Relaxed point defects in HgZn2Te3 (Imm2)

Each is one defect in a periodic cell, named by the atoms that it adds and removes. Nearby atoms may have rearranged, and its site needn't be the most stable one. Unless it was free, the lattice is the bulk crystal's, which may come from another functional.

Hg in place of one Te atom (Hg9Te23Zn16, charge -1, atomic moments summing to 0.6 μB), relaxed in r2SCAN+rVV10:
48
Lattice="8.7749 0 -6.2453 -8.7749 0 -6.2453 0 13.1852 0" pbc="T T T"
Zn 0.09 8.853 -12.403
Te 2.117 8.575 -10.788
Te 2.188 13.095 -10.784
Te -2.231 13.165 -10.766
Zn 2.208 2.177 -9.477
Hg -1.964 6.582 -9.469
Zn 2.156 10.802 -9.461
Zn -2.175 2.191 -9.352
Zn -2.258 10.923 -9.357
Hg 1.481 5.314 -8.494
Te 0.035 2.166 -7.891
Te 4.4 2.402 -7.948
Te -0.036 10.856 -7.897
Te -4.355 2.36 -7.849
Te -4.399 10.857 -7.795
Te 4.279 10.914 -7.836
Te 4.182 6.611 -7.732
Te -4.316 6.674 -7.677
Hg -0.349 7.033 -7.244
Zn 0.226 4.327 -6.387
Hg -4.374 0.034 -6.275
Hg 4.378 0.1 -6.338
Zn -8.731 4.393 -6.264
Zn -4.298 4.476 -6.263
Zn 4.455 4.471 -6.262
Zn 4.337 8.791 -6.273
Hg -0.02 13.09 -6.24
Zn -4.572 8.801 -6.117
Zn -0.088 9.143 -5.94
Te -2.025 4.405 -4.88
Te 6.627 4.211 -4.789
Te -6.524 4.291 -4.821
Te 6.552 8.951 -4.828
Te 2.282 4.306 -4.714
Te 2.199 8.97 -4.68
Te -2.343 9.047 -4.632
Te -2.202 0.041 -4.471
Te 2.212 0.043 -4.506
Zn -2.157 2.337 -3.193
Zn 2.226 2.254 -3.088
Hg 2.172 6.631 -3.085
Hg -2.299 6.651 -3.12
Zn 2.233 11.031 -3.061
Zn -2.268 11.049 -2.972
Te 0.006 2.345 -1.657
Te 0.007 10.877 -1.611
Te -0.065 6.636 -1.389
Hg -0.023 0.028 -0.043

Hg in place of one Te atom (Hg9Te23Zn16, charge -3, atomic moments summing to 0.5 μB), loosely relaxed in r2SCAN+rVV10:
48
Lattice="8.7749 0 -6.2453 -8.7749 0 -6.2453 0 13.1852 0" pbc="T T T"
Zn 0.011 8.785 -12.312
Te -2.182 8.671 -10.85
Te 2.151 8.617 -10.788
Te -2.227 13.036 -10.769
Te 2.177 13.088 -10.773
Zn 2.126 2.192 -9.485
Zn -2.188 2.11 -9.441
Zn -2.201 10.785 -9.352
Zn 2.173 10.805 -9.402
Hg -1.666 5.809 -9.166
Hg 1.69 5.736 -8.551
Te -4.34 2.379 -7.89
Te -0.039 2.393 -7.93
Te 4.287 2.375 -7.928
Te -4.358 10.879 -7.765
Te -0.003 10.937 -7.836
Te 4.319 10.907 -7.786
Te -4.269 6.674 -7.672
Te 4.377 6.683 -7.672
Hg -0.325 7.399 -7.415
Zn -0.207 4.813 -6.835
Hg 0.007 0.108 -6.368
Hg -4.365 0.083 -6.262
Hg 4.314 0.102 -6.271
Zn 4.255 4.477 -6.266
Zn -4.378 4.487 -6.241
Zn 4.498 8.824 -6.155
Zn -4.543 8.79 -6.123
Zn 0.03 9.246 -5.846
Te 6.502 3.994 -5.016
Te -6.581 4.249 -4.858
Te -2.141 4.343 -4.826
Te 2.059 4.325 -4.823
Te -2.289 9.048 -4.625
Te 2.288 8.966 -4.615
Te 2.154 0.026 -4.457
Te -2.171 0.054 -4.475
Zn 2.248 2.322 -3.16
Zn -2.255 2.329 -3.147
Hg 2.27 6.509 -3.069
Hg -2.198 6.61 -3.145
Zn 2.242 11.003 -2.995
Zn -2.259 11.054 -2.98
Te 0.002 2.299 -1.708
Te -0.006 10.813 -1.561
Te 0.001 6.614 -1.382
Hg -0.023 0.016 -0.062
Zn 0.007 4.335 -0.064

Zn in place of one Te atom (Hg8Te23Zn17, charge +2), relaxed in r2SCAN+rVV10:
48
Lattice="8.7749 0 -6.2453 -8.7749 0 -6.2453 0 13.1852 0" pbc="T T T"
Te -2.178 0 -10.758
Te 2.188 0 -10.74
Hg 2.572 6.594 -9.717
Hg -2.387 6.595 -9.515
Zn -2.213 2.188 -9.33
Zn 2.216 2.184 -9.293
Zn -2.212 10.998 -9.329
Zn 2.215 11.002 -9.292
Te -4.402 2.309 -7.883
Te -0.008 2.294 -7.882
Te 4.411 2.321 -7.862
Te -4.402 10.877 -7.884
Te -0.008 10.889 -7.879
Te 4.41 10.867 -7.862
Te -4.384 6.593 -7.583
Te 4.335 6.593 -7.59
Zn -0.633 6.594 -7.201
Hg -4.43 0 -6.29
Hg 4.427 0.001 -6.291
Hg -0.001 0 -6.182
Zn -4.413 4.32 -6.243
Zn 4.398 4.342 -6.228
Zn 8.767 4.34 -6.239
Zn 4.398 8.844 -6.228
Zn 8.767 8.846 -6.24
Zn -4.413 8.867 -6.243
Zn -0.018 9.074 -6.056
Zn -0.017 4.094 -6.049
Te -6.602 4.194 -4.741
Te 6.601 4.246 -4.72
Te -2.239 4.303 -4.722
Te 2.208 4.3 -4.738
Te -2.239 8.886 -4.722
Te 2.208 8.887 -4.739
Te 6.601 8.942 -4.722
Te -6.602 8.993 -4.741
Te -2.238 0.001 -4.523
Te 2.234 0.001 -4.526
Zn -2.18 2.197 -3.102
Zn 2.181 2.205 -3.11
Hg -2.178 6.595 -3.072
Hg 2.163 6.594 -3.125
Zn -2.179 10.99 -3.101
Zn 2.181 10.982 -3.111
Te 0.001 2.308 -1.632
Te 0.002 10.879 -1.631
Te 0.009 6.593 -1.335
Hg 0.009 0.001 -0.028

Zn in place of one Te atom (Hg8Te23Zn17, charge -2), relaxed in r2SCAN+rVV10:
48
Lattice="8.7749 0 -6.2453 -8.7749 0 -6.2453 0 13.1852 0" pbc="T T T"
Zn 0.012 4.397 -12.477
Zn 0.002 8.784 -12.298
Te -2.152 8.64 -10.75
Te -2.256 13.077 -10.81
Te 2.228 13.095 -10.802
Te 2.129 8.631 -10.734
Zn 2.189 2.159 -9.46
Zn -2.203 2.124 -9.449
Zn -2.214 10.845 -9.367
Zn 2.182 10.849 -9.379
Hg -2.024 5.942 -8.677
Hg 1.911 5.847 -8.459
Te -0.009 2.202 -7.964
Te -4.375 2.417 -7.895
Te 4.382 2.426 -7.931
Te -0.012 11.096 -7.877
Te -4.394 10.826 -7.795
Te 4.37 10.821 -7.8
Te 4.525 6.642 -7.64
Te -4.581 6.655 -7.635
Zn -0.092 7.2 -7.565
Zn -0.15 4.668 -7.2
Hg -4.37 0.064 -6.368
Hg 4.369 0.074 -6.404
Zn -4.402 4.473 -6.174
Zn 4.38 4.451 -6.179
Zn 0.005 9.092 -6.243
Hg 0.002 0.072 -6.115
Zn -4.536 8.792 -6.072
Zn 4.504 8.781 -6.081
Te 2.056 4.305 -4.927
Te -2.055 4.353 -4.944
Te 6.575 4.221 -4.776
Te -6.585 4.289 -4.729
Te -2.212 9.011 -4.746
Te 2.197 9.003 -4.735
Te -2.245 0.049 -4.451
Te 2.256 0.046 -4.463
Hg -2.126 6.598 -3.267
Hg 2.1 6.559 -3.296
Zn -2.179 2.376 -3.188
Zn 2.208 2.362 -3.173
Zn -2.22 10.981 -3.028
Zn 2.204 10.989 -3.034
Te 0.007 2.354 -1.655
Te -0.006 10.813 -1.554
Te -0.007 6.627 -1.393
Hg -0.012 0.018 -0.049

Zn in place of one Te atom (Hg8Te23Zn17, charge -4), relaxed in r2SCAN+rVV10:
48
Lattice="8.7749 0 -6.2453 -8.7749 0 -6.2453 0 13.1852 0" pbc="T T T"
Zn 0.004 8.788 -12.463
Hg 0.002 13.166 -12.456
Zn 0.003 4.345 -12.434
Te -2.243 13.184 -10.751
Te 2.245 0 -10.75
Hg -2.074 6.469 -9.448
Hg 2.075 6.469 -9.448
Zn -2.077 10.991 -9.287
Zn 2.078 10.993 -9.286
Zn -1.921 2.113 -9.084
Zn 1.921 2.114 -9.082
Zn -0.001 3.37 -8.422
Te -4.338 2.236 -7.845
Te 4.34 2.238 -7.847
Te -4.341 10.864 -7.84
Te 4.342 10.864 -7.841
Te 0 11.151 -7.685
Te -4.277 6.618 -7.6
Te 4.278 6.619 -7.596
Te 0 6.332 -7.523
Hg -0.004 1.067 -7.181
Zn 0.002 8.79 -6.562
Zn -4.334 4.34 -6.275
Zn 4.337 4.339 -6.273
Zn -4.349 8.837 -6.164
Zn 4.354 8.839 -6.161
Zn 0.005 3.62 -6.058
Hg -4.225 13.171 -6.112
Hg 4.225 13.174 -6.116
Te -6.503 4.178 -4.818
Te 6.507 4.177 -4.818
Te -6.596 8.913 -4.697
Te -2.129 8.907 -4.732
Te 2.134 8.909 -4.732
Te 6.6 8.912 -4.698
Te -2.228 4.222 -4.634
Te 2.232 4.221 -4.632
Te -1.955 13.137 -4.519
Te 1.955 13.139 -4.521
Hg -2.286 6.578 -3.127
Hg 2.287 6.579 -3.13
Zn -2.238 10.99 -3.086
Zn 2.241 10.993 -3.087
Zn -2.253 2.096 -3.043
Zn 2.257 2.094 -3.041
Te 0.002 2.294 -1.601
Te 0.002 10.839 -1.594
Te 0.002 6.574 -1.392

Zn in place of one Te atom (Hg8Te23Zn17, charge -1, atomic moments summing to 0.6 μB), relaxed in r2SCAN+rVV10:
48
Lattice="8.7749 0 -6.2453 -8.7749 0 -6.2453 0 13.1852 0" pbc="T T T"
Zn 0.085 8.85 -12.41
Te -2.228 0.009 -10.752
Te 2.118 8.597 -10.79
Te 2.197 13.115 -10.795
Zn 2.228 2.185 -9.466
Zn 2.152 10.831 -9.465
Zn -2.179 2.247 -9.361
Zn -2.243 10.93 -9.371
Hg -1.911 6.679 -9.33
Hg 1.485 5.416 -8.455
Te 0.043 2.186 -7.904
Te 4.428 2.407 -7.937
Te -0.03 10.857 -7.903
Te 4.302 10.89 -7.867
Te -4.362 2.367 -7.844
Te -4.407 10.834 -7.824
Te 4.209 6.605 -7.733
Te -4.346 6.663 -7.681
Zn -0.293 6.952 -7.377
Hg 4.399 0.07 -6.356
Zn 0.24 4.326 -6.386
Hg -4.369 0.013 -6.301
Zn 4.343 8.786 -6.271
Hg -0.009 13.094 -6.253
Zn -8.739 4.4 -6.228
Zn -4.308 4.478 -6.249
Zn 4.487 4.475 -6.243
Zn -4.563 8.789 -6.116
Zn -0.075 8.946 -6.12
Te -2.014 4.417 -4.893
Te -6.529 4.324 -4.769
Te 6.554 8.941 -4.825
Te 2.294 4.299 -4.722
Te 6.637 4.316 -4.727
Te -2.292 9.011 -4.7
Te 2.174 8.953 -4.735
Te -2.196 0.031 -4.485
Te 2.224 0.037 -4.519
Zn -2.141 2.333 -3.208
Zn 2.221 2.248 -3.087
Hg 2.169 6.641 -3.119
Hg -2.279 6.662 -3.129
Zn 2.214 11.003 -3.097
Zn -2.245 11.005 -3.02
Te 0.007 2.358 -1.64
Te 0.007 10.872 -1.622
Te -0.052 6.63 -1.39
Hg -0.028 0.019 -0.045

Zn in place of one Te atom (Hg8Te23Zn17, charge -3, atomic moments summing to 0.6 μB), relaxed in r2SCAN+rVV10:
48
Lattice="8.7749 0 -6.2453 -8.7749 0 -6.2453 0 13.1852 0" pbc="T T T"
Zn 0 8.782 -12.323
Te -2.182 8.695 -10.843
Te 2.168 8.672 -10.829
Te -2.214 13.089 -10.764
Te 2.188 13.098 -10.772
Zn 2.161 2.189 -9.459
Zn -2.187 2.174 -9.438
Zn -2.184 10.826 -9.357
Zn 2.157 10.829 -9.381
Hg -1.716 6.001 -8.948
Hg 1.698 6.002 -8.802
Te -4.365 2.373 -7.903
Te -0.009 2.389 -7.935
Te 4.331 2.368 -7.909
Te -4.365 10.881 -7.795
Te -0.007 10.895 -7.818
Te 4.331 10.881 -7.796
Te -4.373 6.657 -7.676
Te 4.386 6.661 -7.677
Zn -0.089 7.139 -7.407
Zn -0.042 4.776 -6.801
Hg -0.01 0.075 -6.373
Hg -4.361 0.071 -6.277
Hg 4.338 0.07 -6.278
Zn 4.32 4.469 -6.262
Zn -4.372 4.473 -6.247
Zn -4.506 8.792 -6.151
Zn 4.484 8.797 -6.151
Zn 0 8.964 -6.036
Te 6.525 4.167 -4.881
Te 2.092 4.329 -4.85
Te -6.565 4.227 -4.842
Te -2.128 4.329 -4.848
Te -2.267 9.004 -4.669
Te 2.251 8.983 -4.664
Te -2.174 0.034 -4.472
Te 2.153 0.03 -4.48
Zn -2.239 2.327 -3.16
Zn 2.219 2.323 -3.178
Hg -2.212 6.585 -3.171
Hg 2.21 6.562 -3.142
Zn -2.252 11 -3.007
Zn 2.227 10.998 -3.023
Te -0.004 2.324 -1.687
Te -0.008 10.816 -1.566
Te -0.012 6.606 -1.385
Hg -0.013 0.018 -0.066
Zn -0.008 4.351 -0.016

One Hg vacancy (Hg15Te48Zn32, charge -2), relaxed in r2SCAN+rVV10:
95
Lattice="8.7749 0 -12.4907 8.7749 0 12.4907 8.7749 -13.1852 0" pbc="T T T"
Te 15.37 -8.944 -10.987
Te 10.955 -4.24 -10.987
Zn 15.361 -11.093 -9.391
Hg 15.354 -6.641 -9.382
Hg 10.972 -6.544 -9.383
Zn 10.967 -2.092 -9.39
Te 13.179 -10.89 -7.878
Te 17.552 -10.869 -7.861
Te 8.774 -2.318 -7.862
Te 13.146 -2.295 -7.877
Te 13.163 -6.594 -7.594
Hg 8.776 -0.002 -6.253
Zn 13.154 -8.839 -6.213
Zn 17.552 -8.837 -6.205
Zn 8.774 -4.349 -6.205
Zn 13.173 -4.349 -6.214
Te 10.965 -8.923 -4.729
Te 15.352 -8.909 -4.723
Te 19.751 -8.909 -4.723
Te 6.575 -4.275 -4.722
Te 10.975 -4.276 -4.725
Te 15.362 -4.264 -4.73
Te 6.584 0.001 -4.472
Te 10.967 -0.002 -4.473
Zn 15.327 -10.963 -3.051
Zn 19.779 -10.966 -3.054
Hg 6.584 -6.603 -3.118
Hg 10.968 -6.603 -3.12
Hg 15.358 -6.583 -3.118
Zn 6.546 -2.219 -3.051
Zn 10.998 -2.223 -3.051
Zn 10.849 -10.956 -3.015
Zn 15.478 -2.233 -3.015
Te 13.131 -10.907 -1.599
Te 17.553 -10.867 -1.608
Te 21.969 -10.909 -1.597
Te 4.357 -2.273 -1.594
Te 8.773 -2.317 -1.607
Te 13.195 -2.277 -1.6
Te 8.775 -11.111 -1.46
Te 17.551 -2.074 -1.46
Te 8.776 -6.622 -1.354
Te 17.549 -6.563 -1.354
Te 13.162 -6.592 -1.35
Zn 8.773 -8.94 -0.065
Zn 17.552 -4.245 -0.064
Zn 13.142 -8.844 0.027
Zn 17.549 -8.797 0.034
Zn 21.955 -8.845 0.027
Zn 8.775 -4.388 0.034
Zn 4.37 -4.339 0.027
Zn 13.182 -4.34 0.027
Hg 8.776 0.001 0.027
Hg 12.95 -13.18 0.165
Hg 13.377 0 0.161
Te 10.953 -8.942 1.502
Te 15.35 -8.894 1.513
Te 19.748 -8.894 1.513
Te 6.577 -4.291 1.513
Te 10.975 -4.29 1.513
Te 15.372 -4.243 1.501
Te 1.835 0 1.611
Te 15.716 0 1.611
Te 15.319 -13.183 1.736
Te 11.009 -0.002 1.735
Zn 10.965 -11.091 3.098
Hg 10.974 -6.64 3.108
Hg 15.353 -6.544 3.109
Zn 15.36 -2.095 3.097
Zn 15.354 -10.963 3.156
Zn 19.75 -10.967 3.151
Zn 6.575 -2.218 3.152
Zn 10.972 -2.22 3.155
Te 13.146 -10.889 4.613
Te 17.553 -10.874 4.629
Te 8.773 -2.31 4.629
Te 13.18 -2.296 4.613
Te 8.777 -6.599 4.887
Te 13.163 -6.592 4.899
Te 17.55 -6.586 4.887
Zn 13.174 -8.839 6.28
Zn 17.553 -8.81 6.282
Zn 8.775 -4.375 6.281
Zn 13.153 -4.345 6.28
Hg 4.42 0.001 6.269
Hg 8.777 0.001 6.264
Hg 13.134 0 6.267
Te 15.364 -8.922 7.762
Te 10.962 -4.262 7.762
Te 6.596 0.001 8.028
Te 10.958 -0.003 8.027
Hg 10.967 -6.582 9.373
Zn 15.474 -10.953 9.479
Zn 10.854 -2.232 9.482
Te 13.163 -6.592 11.142
